Relaxed structures: Si0.09375Ge0.90625/MgS0.5Se0.5 on GaAs(110)

Each layer is strained to the substrate's lattice, and an alloy is one quasirandom cell.

A superlattice of the two layers (Ge58Mg32S16Se16Si6), relaxed in r2SCAN:
128
Lattice="7.9917 0 0 0 11.302 0 0 0 32.6545" pbc="T T T"
Ge 1.992 4.334 0.919
Ge 5.999 4.337 0.918
Ge 1.933 10.054 0.909
Ge 6.062 10.054 0.906
Ge 3.994 0.074 1.079
Si 0.004 0.164 1.078
Ge 0.001 5.733 1.097
Ge 3.995 5.706 1.152
Si 0 1.655 2.93
Ge 3.998 1.682 2.94
Ge 1.96 3.051 2.995
Ge 6.033 3.057 2.992
Ge 0.001 7.338 2.955
Ge 3.996 7.349 2.964
Ge 1.992 8.756 2.975
Ge 6.001 8.763 2.981
Ge 0.006 0.268 4.914
Ge 3.991 0.253 4.939
Ge 0.006 5.886 4.94
Ge 3.991 5.888 4.948
Ge 1.993 4.45 5.007
Ge 6 4.475 4.981
Ge 1.994 10.142 4.977
Ge 5.998 10.153 4.984
Ge 3.967 1.691 6.93
Ge 0.001 7.315 6.929
Ge 3.996 7.322 6.944
Ge 0.03 1.666 6.953
Si 1.993 3.07 6.974
Ge 6 3.068 6.976
Ge 1.99 8.739 6.976
Ge 6.003 8.737 6.971
Si 0.005 0.283 8.938
Ge 3.992 0.256 8.914
Ge 1.993 4.456 8.939
Ge 0.006 5.892 8.917
Ge 3.991 5.883 8.923
Ge 6.028 10.182 8.949
Ge 5.999 4.482 8.968
Ge 1.964 10.175 8.965
Si 0.001 1.638 10.877
Ge 3.996 1.659 10.908
Ge 0.002 7.308 10.906
Ge 3.994 7.316 10.897
Ge 1.994 8.727 10.947
Ge 5.998 8.734 10.934
Ge 1.967 3.036 10.95
Ge 6.027 3.039 10.953
Ge 0.007 0.293 12.868
Ge 3.989 0.276 12.912
Ge 6 4.503 12.937
Ge 0.011 5.908 12.901
Ge 3.985 5.904 12.886
Ge 1.994 10.167 12.935
Ge 5.998 10.179 12.925
Ge 1.992 4.473 12.959
Ge 5.996 2.896 14.8
Si 1.995 2.954 14.834
Ge 5.999 8.55 14.755
Ge 1.992 8.565 14.799
Ge 0.056 1.555 14.964
Ge 3.94 1.566 14.982
Ge 0 7.169 14.983
Ge 3.996 7.169 14.975
S 1.988 4.009 16.858
S 6.004 4.023 16.926
Mg 4.006 5.442 16.899
Mg 7.981 5.462 16.916
S 1.984 9.697 16.934
Mg 3.915 11.187 16.947
Se 6.008 9.738 16.966
Mg 0.083 11.243 17.004
Mg 6.052 2.617 18.957
Mg 1.936 2.699 19.021
Mg 5.995 8.229 19.043
Mg 1.997 8.306 18.966
S 0.027 1.221 19.088
Se 3.966 1.214 19.109
Se 0.029 6.735 19.113
Se 3.967 6.738 19.081
Se 1.972 9.656 21.136
Se 6.018 9.671 21.137
S 1.973 3.921 21.153
Se 6.02 3.916 21.155
Mg 3.933 5.338 21.184
Mg 0.007 11.246 21.172
Mg 0.065 5.41 21.27
Mg 3.988 11.164 21.254
Mg 1.992 2.61 23.222
Mg 6.058 8.199 23.209
S 0.025 1.185 23.277
S 3.971 1.199 23.28
Mg 6 2.536 23.29
S 0.021 6.771 23.279
Se 3.972 6.768 23.27
Mg 1.93 8.269 23.274
S 1.972 3.942 25.272
S 6.017 3.946 25.27
Mg 3.993 5.291 25.331
Mg 0.002 5.366 25.267
S 1.975 9.668 25.265
Se 6.018 9.668 25.275
Mg 3.931 11.094 25.263
Mg 0.067 11.166 25.337
Mg 6.057 2.604 27.289
Mg 1.993 8.318 27.284
S 0.025 1.192 27.399
Se 3.968 1.192 27.388
Mg 1.931 2.687 27.364
Se 0.024 6.739 27.412
Se 3.973 6.747 27.413
Mg 5.999 8.252 27.373
Se 1.969 9.685 29.419
Se 6.019 9.694 29.45
S 1.97 3.926 29.466
Se 6.024 3.915 29.455
Mg 3.937 5.338 29.532
Mg 0.002 11.246 29.518
Mg 0.061 5.415 29.6
Mg 3.991 11.167 29.568
S 3.978 1.233 31.618
Mg 5.981 2.629 31.641
Mg 2.005 2.689 31.574
S 0.009 6.843 31.611
Se 3.988 6.883 31.592
Mg 1.914 8.373 31.594
Mg 6.078 8.354 31.606
S 0.012 1.221 31.702
